Relaxed crystal structures

HfTa2 (C2/m), relaxed in r2SCAN:
{"group": "C2/m", "cell": {"a": 4.873, "b": 3.36, "c": 14.174, "beta": 91.02}, "sites": [["Hf", "4i", 0.3071, 0, 0.0927], ["Ta", "4i", 0.7307, 0, 0.2611], ["Ta", "4i", 0.2456, 0, 0.4202]]}

ZrTa2 (P63/mmc), relaxed in r2SCAN:
{"group": "P6_3/mmc", "cell": {"a": 5.573, "c": 8.944}, "sites": [["Zr", "4f", "1/3", "2/3", 0.0634], ["Ta", "2a", 0, 0, 0], ["Ta", "6h", 0.8296, 0.6592, 0.25]]}

ThTa2 (P63/mmc), relaxed in r2SCAN:
{"group": "P6_3/mmc", "cell": {"a": 5.769, "c": 9.441}, "sites": [["Th", "4f", "1/3", "2/3", 0.0616], ["Ta", "2a", 0, 0, 0], ["Ta", "6h", 0.8337, 0.6674, 0.25]]}

ZrTa2 (I4/mmm), relaxed in r2SCAN:
{"group": "I4/mmm", "cell": {"a": 3.318, "c": 32.307}, "sites": [["Zr", "2a", 0, 0, 0], ["Zr", "4e", 0, 0, 0.4338], ["Ta", "4e", 0, 0, 0.1246], ["Ta", "4e", 0, 0, 0.3267], ["Ta", "4e", 0, 0, 0.2242]]}

ZrTa2 (I4/mmm), relaxed in PBEsol:
{"group": "I4/mmm", "cell": {"a": 3.29, "c": 31.84}, "sites": [["Zr", "2a", 0, 0, 0], ["Zr", "4e", 0, 0, 0.4348], ["Ta", "4e", 0, 0, 0.1232], ["Ta", "4e", 0, 0, 0.3275], ["Ta", "4e", 0, 0, 0.224]]}

Ta2Pd (P4/nmm), relaxed in r2SCAN:
{"group": "P4/nmm", "origin": 2, "cell": {"a": 3.286, "c": 9.398}, "sites": [["Pd", "2c", 0.25, 0.25, 0.0854], ["Ta", "2c", 0.25, 0.25, 0.7661], ["Ta", "2c", 0.25, 0.25, 0.4146]]}

Ta2Pt (P4/nmm), relaxed in r2SCAN:
{"group": "P4/nmm", "origin": 2, "cell": {"a": 3.359, "c": 9.123}, "sites": [["Pt", "2c", 0.25, 0.25, 0.0901], ["Ta", "2c", 0.25, 0.25, 0.7694], ["Ta", "2c", 0.25, 0.25, 0.4176]]}

PaTa2 (I4/mmm), relaxed in r2SCAN:
{"group": "I4/mmm", "cell": {"a": 3.356, "c": 32.093}, "sites": [["Pa", "2a", 0, 0, 0], ["Pa", "4e", 0, 0, 0.4337], ["Ta", "4e", 0, 0, 0.1221], ["Ta", "4e", 0, 0, 0.3267], ["Ta", "4e", 0, 0, 0.2246]]}

Zr2Ta3 (P42/mnm), no spin, relaxed in r2SCAN:
{"group": "P4_2/mnm", "cell": {"a": 10.32, "c": 5.601}, "sites": [["Zr", "4f", 0.3994, 0.3994, 0], ["Zr", "8i", 0.135, 0.464, 0], ["Ta", "8j", 0.1805, 0.1805, 0.2509], ["Ta", "2a", 0, 0, 0], ["Ta", "8i", 0.066, 0.741, 0]]}

Ta2Si (P4/nmm), no spin, relaxed in r2SCAN:
{"group": "P4/nmm", "origin": 2, "cell": {"a": 3.407, "c": 8.549}, "sites": [["Si", "2c", 0.25, 0.25, 0.0844], ["Ta", "2c", 0.25, 0.25, 0.7728], ["Ta", "2c", 0.25, 0.25, 0.4079]]}

ZrTa2 (P-3m1), relaxed in r2SCAN:
{"group": "P-3m1", "cell": {"a": 4.759, "c": 8.923}, "sites": [["Zr", "1a", 0, 0, 0], ["Zr", "2d", "1/3", "2/3", 0.1263], ["Ta", "2d", "1/3", "2/3", 0.7621], ["Ta", "2c", 0, 0, 0.341], ["Ta", "2d", "1/3", "2/3", 0.4506]]}
